Relaxed structures from a DFT study of Zn on B's site in BAs (F-43m)

They can include metastable forms, forms that only their symmetry keeps from distorting, and reference structures, such as a clean host or a free molecule. Many lattices were held, and may come from another functional. Learned potentials proposed many of the starting structures, and made any amorphous part.

A supercell with the defect (108 As, 107 B and 1 Zn atoms, charge -1), relaxed in r2SCAN:
216
Lattice="0 14.3535 0 -14.3535 0 0 0 0 14.3535" pbc="T T T"
B 0 -0.001 0
B -7.176 2.391 0
B -2.432 2.352 0.019
B -9.568 4.785 0
B -4.785 4.785 0
Zn -0.001 4.784 0.001
B -11.922 7.217 0.02
B -7.177 7.178 0
B -9.55 9.588 0.003
B 0 9.57 0
B -11.961 11.961 0
B -7.177 11.961 0
B -2.393 11.961 0
B -4.804 14.334 0.003
As -13.16 1.199 1.193
As -8.371 1.193 1.196
As -3.619 1.166 1.195
As -10.769 3.591 1.195
As -5.981 3.587 1.196
As -8.373 5.981 1.197
As -3.586 5.979 1.194
As -10.736 8.403 1.195
As -5.982 8.374 1.196
As -1.194 8.369 1.194
As -13.157 10.765 1.197
As -8.365 10.773 1.196
As -3.591 10.767 1.197
As -5.99 13.149 1.196
As -10.763 13.156 1.196
As -1.197 13.157 1.197
As -1.31 3.476 1.31
As -13.047 6.092 1.308
B -11.964 0.002 2.389
B -9.569 2.395 2.389
B -4.791 2.388 2.396
B -0.019 2.352 2.432
B -11.92 4.805 2.433
B -7.177 4.785 2.393
B -2.433 4.766 2.433
B -14.333 7.219 2.433
B -9.562 7.181 2.396
B -4.783 7.174 2.389
B -11.957 9.576 2.396
B -7.175 9.57 2.393
B -2.389 9.568 2.389
B -9.567 11.963 2.393
B -4.786 11.961 2.393
B 0 11.962 2.393
B -2.396 14.347 2.396
B -7.178 14.352 2.393
As -10.768 1.199 3.586
As -5.984 1.194 3.59
As -1.195 1.166 3.619
As -13.159 3.591 3.585
As -8.373 3.588 3.591
As -3.62 3.59 3.62
As -10.735 5.979 3.619
As -5.982 5.981 3.591
As -1.194 5.979 3.586
As -13.159 8.403 3.619
As -8.37 8.374 3.591
As -3.586 8.371 3.586
As -10.763 10.768 3.591
As -5.98 10.764 3.589
As -1.197 10.767 3.591
As -13.158 13.156 3.591
As -8.374 13.158 3.589
As -3.591 13.153 3.591
B -9.57 0.001 4.783
B -4.785 0 4.785
B -11.964 2.395 4.784
B -7.178 2.391 4.786
B -2.396 2.388 4.791
B -9.548 4.788 4.805
B -4.805 4.782 4.805
B 0 4.785 4.785
B -11.957 7.181 4.792
B -7.175 7.178 4.786
B -2.389 7.174 4.783
B -14.351 9.589 4.804
B -9.568 9.57 4.786
B -4.783 9.567 4.783
B -11.96 11.963 4.786
B -7.176 11.961 4.784
B -2.393 11.961 4.786
B -0.003 14.334 4.804
As -13.158 1.193 5.982
As -8.374 1.195 5.98
As -3.59 1.194 5.984
As -10.763 3.588 5.982
As -5.99 3.588 5.99
As -1.197 3.587 5.981
As -13.157 5.981 5.982
As -8.364 5.981 5.99
As -3.591 5.981 5.982
As -10.763 8.374 5.985
As -5.981 8.373 5.981
As -1.196 8.374 5.982
As -13.158 10.773 5.99
As -8.373 10.765 5.982
As -3.589 10.764 5.98
As -1.196 13.149 5.99
As -10.765 13.158 5.98
As -5.981 13.157 5.981
B -7.177 0 7.177
B -9.567 2.391 7.175
B -4.786 2.391 7.178
B 0 2.391 7.176
B -11.96 4.785 7.177
B -7.177 4.784 7.177
B -2.393 4.785 7.177
B -9.567 7.178 7.178
B -4.786 7.178 7.175
B 0 7.178 7.177
B -11.96 9.57 7.178
B -7.177 9.569 7.177
B -2.393 9.571 7.175
B -9.569 11.961 7.177
B -4.784 11.961 7.176
B 0 11.961 7.177
B -11.96 14.352 7.175
B -2.393 14.352 7.178
As -10.763 1.193 8.37
As -5.98 1.195 8.374
As -1.196 1.193 8.371
As -13.157 3.587 8.372
As -8.364 3.588 8.364
As -3.591 3.588 8.373
As -10.763 5.981 8.372
As -5.99 5.981 8.364
As -1.197 5.981 8.373
As -13.158 8.374 8.372
As -8.374 8.373 8.374
As -3.591 8.374 8.37
As -10.765 10.763 8.375
As -5.982 10.765 8.373
As -1.196 10.773 8.365
As -13.158 13.148 8.364
As -8.373 13.157 8.373
As -3.589 13.158 8.374
B -9.549 4.782 9.549
B -4.805 4.788 9.548
B -0.003 9.588 9.55
B -14.35 14.334 9.549
B -9.568 -0.001 9.568
B -4.783 0.001 9.57
B -11.957 2.388 9.562
B -7.175 2.391 9.567
B -2.389 2.395 9.57
B 0 4.785 9.568
B -11.965 7.174 9.57
B -7.178 7.178 9.567
B -2.396 7.181 9.562
B -9.57 9.567 9.57
B -4.786 9.57 9.568
B -11.96 11.96 9.567
B -7.177 11.961 9.569
B -2.393 11.963 9.567
As -13.159 1.165 10.735
As -10.734 3.59 10.734
As -3.619 5.979 10.735
As -1.195 8.403 10.736
As -8.37 1.193 10.763
As -3.586 1.199 10.768
As -5.982 3.588 10.763
As -1.195 3.591 10.769
As -13.161 5.978 10.769
As -8.372 5.981 10.763
As -10.768 8.371 10.768
As -5.985 8.374 10.763
As -13.157 10.766 10.763
As -8.375 10.763 10.765
As -3.591 10.768 10.763
As -10.762 13.152 10.762
As -5.98 13.158 10.765
As -1.196 13.156 10.763
B -14.334 2.351 11.92
B -11.921 4.765 11.921
B -2.433 4.805 11.92
B -0.02 7.217 11.922
B -2.389 0.002 11.964
B -9.562 2.388 11.957
B -4.784 2.395 11.964
B -7.177 4.785 11.961
B -9.57 7.174 11.965
B -4.792 7.181 11.957
B -11.965 9.567 11.965
B -7.178 9.57 11.96
B -2.396 9.576 11.957
B -9.567 11.96 11.96
B -4.786 11.963 11.96
B 0 11.961 11.961
B -11.957 14.346 11.957
B -7.175 14.352 11.96
As -13.045 3.476 13.045
As -1.308 6.092 13.047
As -10.735 1.165 13.159
As -5.982 1.193 13.158
As -1.193 1.199 13.16
As -8.373 3.587 13.157
As -3.585 3.591 13.159
As -10.769 5.978 13.161
As -5.982 5.981 13.157
As -13.161 8.369 13.161
As -8.372 8.374 13.158
As -3.619 8.403 13.159
As -10.763 10.766 13.157
As -5.99 10.773 13.158
As -1.197 10.765 13.157
As -8.364 13.148 13.158
As -13.157 13.157 13.157
As -3.591 13.156 13.158
B -11.92 2.351 14.334
B -2.433 7.219 14.333
B -4.804 9.589 14.351
B -9.549 14.334 14.35
